Relaxed surfaces of UV2O8 (Pnma)

Miller indices refer to the conventional cell with roughly a = 5.8 Å, b = 12.0 Å, c = 10.6 Å. A slab's termination, or an adsorbate's site, needn't be the most stable one. Unless it was free, the lattice is the bulk crystal's, which may come from another functional.

A (011) slab (32 O, 4 U and 8 V atoms), relaxed in r2SCAN with the first 24 atoms held:
44
Lattice="5.7591 0 0 0 16.0507 0 0 0 25.0203" pbc="T T F"
O 1.724 6.637 10.478
O 1.156 14.662 10.478
V 4.78 3.88 10.595
V 3.859 11.905 10.595
O 4.942 5.402 11.232
O 3.697 13.427 11.232
U 0.382 7.399 11.328
U 2.497 15.425 11.328
O 4.802 2.747 11.794
O 3.836 10.772 11.794
O 3.854 0.184 12.231
O 4.785 8.21 12.231
O 0.974 0.685 12.789
O 1.905 8.71 12.789
O 0.957 6.147 13.226
O 1.923 14.172 13.226
U 5.377 1.495 13.692
U 3.262 9.52 13.692
O 0.817 3.492 13.788
O 2.063 11.517 13.788
V 0.979 5.014 14.425
V 1.9 13.04 14.425
O 4.035 2.257 14.542
O 4.603 10.283 14.542
O 2.053 2.35 7.706
O 0.827 10.375 7.706
V 1.96 2.648 9.246
V 0.919 10.673 9.246
O 0.399 3.478 9.579
O 2.481 11.503 9.579
O 3.295 3.761 9.676
O 5.343 11.786 9.676
O 2.215 1.157 10.102
O 0.664 9.182 10.102
O 3.544 7.738 14.918
O 5.095 15.763 14.918
O 2.464 5.133 15.345
O 0.416 13.159 15.345
O 5.36 5.417 15.441
O 3.278 13.442 15.441
V 3.799 6.246 15.774
V 4.84 14.272 15.774
O 3.706 6.544 17.314
O 4.932 14.57 17.314

A (011) slab with CO added as an adsorbate (1 C, 33 O, 4 U and 8 V atoms), relaxed in r2SCAN with the first 30 atoms held:
46
Lattice="5.7591 0 0 0 16.0507 0 0 0 25.0203" pbc="T T F"
O 2.053 2.35 6.456
O 0.827 10.375 6.456
V 1.96 2.648 7.996
V 0.919 10.673 7.996
O 0.399 3.478 8.329
O 2.481 11.503 8.329
O 3.295 3.761 8.426
O 5.343 11.786 8.426
O 2.215 1.157 8.852
O 0.664 9.182 8.852
O 1.724 6.637 9.228
O 1.156 14.662 9.228
V 4.78 3.88 9.345
V 3.859 11.905 9.345
O 4.942 5.402 9.982
O 3.697 13.427 9.982
U 0.382 7.399 10.078
U 2.497 15.425 10.078
O 4.802 2.747 10.544
O 3.836 10.772 10.544
O 3.854 0.184 10.981
O 4.785 8.21 10.981
O 0.974 0.685 11.539
O 1.905 8.71 11.539
O 0.957 6.147 11.976
O 1.923 14.172 11.976
U 5.377 1.495 12.442
U 3.262 9.52 12.442
O 0.817 3.492 12.538
O 2.063 11.517 12.538
V 0.793 5.038 13.189
V 1.995 13.057 13.196
O 4.058 2.252 13.343
O 4.6 10.263 13.313
O 5.079 15.701 13.605
O 3.375 7.768 13.737
O 5.043 5.374 14.016
O 0.578 13.206 14.208
O 3.416 13.383 14.163
O 2.135 5.222 14.3
V 4.931 14.265 14.54
V 3.579 6.258 14.561
C 1.181 1.553 14.713
O 1.785 1.545 15.656
O 3.693 6.54 16.104
O 4.956 14.663 16.065

A (011) slab with CO added as an adsorbate (1 C, 33 O, 4 U and 8 V atoms), relaxed in r2SCAN with the first 30 atoms held:
46
Lattice="5.7591 0 0 0 16.0507 0 0 0 25.0203" pbc="T T F"
O 2.053 2.35 6.456
O 0.827 10.375 6.456
V 1.96 2.648 7.996
V 0.919 10.673 7.996
O 0.399 3.478 8.329
O 2.481 11.503 8.329
O 3.295 3.761 8.426
O 5.343 11.786 8.426
O 2.215 1.157 8.852
O 0.664 9.182 8.852
O 1.724 6.637 9.228
O 1.156 14.662 9.228
V 4.78 3.88 9.345
V 3.859 11.905 9.345
O 4.942 5.402 9.982
O 3.697 13.427 9.982
U 0.382 7.399 10.078
U 2.497 15.425 10.078
O 4.802 2.747 10.544
O 3.836 10.772 10.544
O 3.854 0.184 10.981
O 4.785 8.21 10.981
O 0.974 0.685 11.539
O 1.905 8.71 11.539
O 0.957 6.147 11.976
O 1.923 14.172 11.976
U 5.377 1.495 12.442
U 3.262 9.52 12.442
O 0.817 3.492 12.538
O 2.063 11.517 12.538
V 0.8 5.04 13.193
V 2.076 13.065 13.192
O 4.038 2.241 13.309
O 4.602 10.267 13.306
O 3.389 7.772 13.734
O 5.251 15.8 13.741
O 5.054 5.378 14.023
O 3.579 13.413 14.024
O 2.145 5.234 14.294
O 0.726 13.261 14.289
V 3.59 6.264 14.564
V 5.045 14.291 14.565
O 3.698 6.551 16.105
O 4.941 14.569 16.11
C 2.293 12.982 17.171
O 2.05 13.898 17.779

A (011) slab with CO added as an adsorbate (1 C, 33 O, 4 U and 8 V atoms), relaxed in r2SCAN with the first 30 atoms held:
46
Lattice="5.7591 0 0 0 16.0507 0 0 0 25.0203" pbc="T T F"
O 2.053 2.35 6.456
O 0.827 10.375 6.456
V 1.96 2.648 7.996
V 0.919 10.673 7.996
O 0.399 3.478 8.329
O 2.481 11.503 8.329
O 3.295 3.761 8.426
O 5.343 11.786 8.426
O 2.215 1.157 8.852
O 0.664 9.182 8.852
O 1.724 6.637 9.228
O 1.156 14.662 9.228
V 4.78 3.88 9.345
V 3.859 11.905 9.345
O 4.942 5.402 9.982
O 3.697 13.427 9.982
U 0.382 7.399 10.078
U 2.497 15.425 10.078
O 4.802 2.747 10.544
O 3.836 10.772 10.544
O 3.854 0.184 10.981
O 4.785 8.21 10.981
O 0.974 0.685 11.539
O 1.905 8.71 11.539
O 0.957 6.147 11.976
O 1.923 14.172 11.976
U 5.377 1.495 12.442
U 3.262 9.52 12.442
O 0.817 3.492 12.538
O 2.063 11.517 12.538
V 0.854 5.039 13.185
V 2.1 13.083 13.192
O 4.045 2.234 13.334
O 3.607 7.886 13.752
O 5.288 15.772 13.782
O 3.634 13.355 13.995
O 5.139 5.404 14.082
O 5.132 10.506 14.121
O 2.246 5.304 14.241
O 0.769 13.221 14.327
C 0.432 10.147 14.442
V 3.682 6.307 14.558
V 5.076 14.276 14.582
O 1.476 9.763 14.76
O 3.756 6.585 16.104
O 4.934 14.529 16.131

A (011) slab (32 O, 4 U and 8 V atoms), relaxed in r2SCAN with the first 30 atoms held:
44
Lattice="5.7591 0 0 0 16.0507 0 0 0 25.0203" pbc="T T F"
O 2.053 2.35 6.456
O 0.827 10.375 6.456
V 1.96 2.648 7.996
V 0.919 10.673 7.996
O 0.399 3.478 8.329
O 2.481 11.503 8.329
O 3.295 3.761 8.426
O 5.343 11.786 8.426
O 2.215 1.157 8.852
O 0.664 9.182 8.852
O 1.724 6.637 9.228
O 1.156 14.662 9.228
V 4.78 3.88 9.345
V 3.859 11.905 9.345
O 4.942 5.402 9.982
O 3.697 13.427 9.982
U 0.382 7.399 10.078
U 2.497 15.425 10.078
O 4.802 2.747 10.544
O 3.836 10.772 10.544
O 3.854 0.184 10.981
O 4.785 8.21 10.981
O 0.974 0.685 11.539
O 1.905 8.71 11.539
O 0.957 6.147 11.976
O 1.923 14.172 11.976
U 5.377 1.495 12.442
U 3.262 9.52 12.442
O 0.817 3.492 12.538
O 2.063 11.517 12.538
V 0.791 5.04 13.191
V 2.071 13.065 13.193
O 4.041 2.243 13.311
O 4.598 10.266 13.314
O 3.381 7.776 13.74
O 5.25 15.802 13.739
O 5.035 5.373 14.005
O 3.565 13.416 14.037
O 2.126 5.242 14.304
O 0.716 13.252 14.282
V 3.58 6.264 14.563
V 5.041 14.292 14.565
O 3.704 6.545 16.104
O 4.948 14.577 16.108

A (011) slab (32 O, 4 U and 8 V atoms), relaxed in HSE06+D4 with the first 30 atoms held:
44
Lattice="5.7591 0 0 0 16.0507 0 0 0 25.0203" pbc="T T F"
O 2.053 2.35 6.456
O 0.827 10.375 6.456
V 1.96 2.648 7.996
V 0.919 10.673 7.996
O 0.399 3.478 8.329
O 2.481 11.503 8.329
O 3.295 3.761 8.426
O 5.343 11.786 8.426
O 2.215 1.157 8.852
O 0.664 9.182 8.852
O 1.724 6.637 9.228
O 1.156 14.662 9.228
V 4.78 3.88 9.345
V 3.859 11.905 9.345
O 4.942 5.402 9.982
O 3.697 13.427 9.982
U 0.382 7.399 10.078
U 2.497 15.425 10.078
O 4.802 2.747 10.544
O 3.836 10.772 10.544
O 3.854 0.184 10.981
O 4.785 8.21 10.981
O 0.974 0.685 11.539
O 1.905 8.71 11.539
O 0.957 6.147 11.976
O 1.923 14.172 11.976
U 5.377 1.495 12.442
U 3.262 9.52 12.442
O 0.817 3.492 12.538
O 2.063 11.517 12.538
V 0.803 5.037 13.17
V 2.076 13.063 13.17
O 4.06 2.227 13.304
O 4.579 10.252 13.304
O 3.4 7.761 13.708
O 5.238 15.787 13.708
O 5.061 5.379 13.985
O 3.578 13.404 13.985
O 2.151 5.238 14.252
O 0.729 13.264 14.252
V 3.597 6.256 14.52
V 5.042 14.282 14.52
O 3.704 6.534 16.044
O 4.935 14.559 16.044

A (011) slab with CO added as an adsorbate (1 C, 33 O, 4 U and 8 V atoms), relaxed in HSE06+D4 with the first 30 atoms held:
46
Lattice="5.7591 0 0 0 16.0507 0 0 0 25.0203" pbc="T T F"
O 2.053 2.35 6.456
O 0.827 10.375 6.456
V 1.96 2.648 7.996
V 0.919 10.673 7.996
O 0.399 3.478 8.329
O 2.481 11.503 8.329
O 3.295 3.761 8.426
O 5.343 11.786 8.426
O 2.215 1.157 8.852
O 0.664 9.182 8.852
O 1.724 6.637 9.228
O 1.156 14.662 9.228
V 4.78 3.88 9.345
V 3.859 11.905 9.345
O 4.942 5.402 9.982
O 3.697 13.427 9.982
U 0.382 7.399 10.078
U 2.497 15.425 10.078
O 4.802 2.747 10.544
O 3.836 10.772 10.544
O 3.854 0.184 10.981
O 4.785 8.21 10.981
O 0.974 0.685 11.539
O 1.905 8.71 11.539
O 0.957 6.147 11.976
O 1.923 14.172 11.976
U 5.377 1.495 12.442
U 3.262 9.52 12.442
O 0.817 3.492 12.538
O 2.063 11.517 12.538
V 0.798 5.035 13.166
V 1.991 13.055 13.173
O 4.078 2.237 13.333
O 4.579 10.25 13.305
O 5.069 15.696 13.584
O 3.395 7.757 13.709
O 5.052 5.372 13.981
O 3.408 13.387 14.123
O 0.571 13.215 14.163
O 2.145 5.227 14.253
V 3.59 6.251 14.516
V 4.922 14.263 14.495
C 1.228 1.502 14.69
O 1.874 1.465 15.598
O 3.7 6.524 16.042
O 4.946 14.646 16.007

A (011) slab (32 O, 4 U and 8 V atoms), relaxed in r2SCAN with the first 24 atoms held:
44
Lattice="5.7591 0 0 0 16.0507 0 0 0 25.0203" pbc="T T F"
O 1.724 6.637 9.231
O 1.156 14.662 9.231
V 4.78 3.88 9.348
V 3.859 11.905 9.348
O 4.942 5.402 9.985
O 3.697 13.427 9.985
U 0.382 7.399 10.081
U 2.497 15.425 10.081
O 4.802 2.747 10.548
O 3.836 10.772 10.548
O 3.854 0.184 10.985
O 4.785 8.21 10.985
O 0.974 0.685 11.542
O 1.905 8.71 11.542
O 0.957 6.147 11.979
O 1.923 14.172 11.979
U 5.377 1.495 12.446
U 3.262 9.52 12.446
O 0.817 3.492 12.541
O 2.063 11.517 12.541
V 0.979 5.014 13.178
V 1.9 13.04 13.178
O 4.035 2.257 13.296
O 4.603 10.283 13.296
O 2.053 2.354 6.456
O 0.827 10.379 6.457
V 1.961 2.647 7.998
V 0.919 10.673 7.998
O 0.398 3.475 8.333
O 2.482 11.501 8.333
O 3.295 3.759 8.429
O 5.343 11.785 8.429
O 2.217 1.154 8.85
O 0.663 9.18 8.851
O 3.542 7.74 13.676
O 5.096 15.765 13.676
O 2.464 5.135 14.098
O 0.416 13.161 14.098
O 5.361 5.419 14.194
O 3.278 13.444 14.193
V 3.798 6.247 14.529
V 4.841 14.272 14.529
O 3.706 6.54 16.07
O 4.932 14.567 16.07

A (011) slab (32 O, 4 U and 8 V atoms), relaxed in r2SCAN with the first 12 atoms held:
44
Lattice="5.7591 0 0 0 16.0507 0 0 0 25.0203" pbc="T T F"
O 2.053 2.354 6.453
O 0.827 10.379 6.454
V 1.961 2.647 7.995
V 0.919 10.673 7.995
O 0.398 3.475 8.33
O 2.482 11.501 8.33
O 3.295 3.759 8.426
O 5.343 11.785 8.426
O 2.217 1.154 8.847
O 0.663 9.18 8.848
O 1.724 6.637 9.228
O 1.156 14.662 9.228
V 4.795 4.055 9.255
V 3.844 12.08 9.255
O 4.939 5.695 9.562
O 3.7 13.72 9.564
U 0.506 7.459 10.195
U 2.373 15.485 10.195
O 4.785 3.163 10.675
O 3.855 11.187 10.674
O 3.775 0.239 11.106
O 4.868 8.265 11.11
O 0.868 0.931 11.41
O 2.015 8.953 11.408
O 0.879 6.048 11.923
O 1.996 14.075 11.924
U 5.203 1.682 12.334
U 3.435 9.708 12.333
O 0.596 3.53 13.077
O 2.276 11.553 13.07
O 3.781 2.295 13.181
O 4.854 10.325 13.183
V 0.709 5.178 13.359
V 2.168 13.201 13.357
O 5.338 0.016 13.753
O 3.298 8.048 13.757
O 5.02 5.745 14.143
O 3.619 13.763 14.138
O 2.089 5.511 14.356
O 0.79 13.533 14.358
V 3.509 6.589 14.64
V 5.127 14.609 14.638
O 3.575 6.923 16.173
O 5.058 14.946 16.17
